Relaxed surfaces of CdMg4Te5 (I-4)

Miller indices refer to the conventional cell with roughly a = 10.2 Å, c = 6.5 Å. A slab's termination, or an adsorbate's site, needn't be the most stable one. Unless it was free, the lattice is the bulk crystal's, which may come from another functional.

A (121) slab (3 Cd, 12 Mg and 15 Te atoms), relaxed in r2SCAN+rVV10 with the first 10 atoms held:
30
Lattice="7.9054 0 0 3.9517 11.41 0 0 0 24.9951" pbc="T T F"
Te 10.539 10.919 10.917
Mg 7.902 10.044 11.104
Te 7.888 7.307 11.625
Mg 5.265 6.391 11.837
Te 5.255 3.67 12.428
Mg 2.637 2.731 12.588
Te 2.635 0.001 13.147
Mg 3.959 10.502 13.332
Te 3.986 7.772 13.892
Cd 9.223 6.846 14.079
Te 8.014 6.479 7.007
Te 5.336 2.648 7.745
Mg 5.802 5.361 7.85
Te 6.785 10.47 8.609
Mg 2.956 1.772 8.699
Mg 4.392 9.5 9.321
Mg 9.125 6.038 9.353
Te 3.951 6.802 9.434
Cd 6.568 2.29 10.194
Te 1.305 3.318 10.263
Te 9.278 4.012 14.748
Mg 6.559 3.328 14.806
Te 6.362 0.523 15.164
Mg 7.752 10.71 15.627
Mg 5.739 6.933 15.835
Te 8.108 8.114 16.371
Mg 3.247 3.319 16.613
Cd 0.6 0.852 16.678
Te 5.59 4.523 17.107
Te 2.945 0.87 17.865
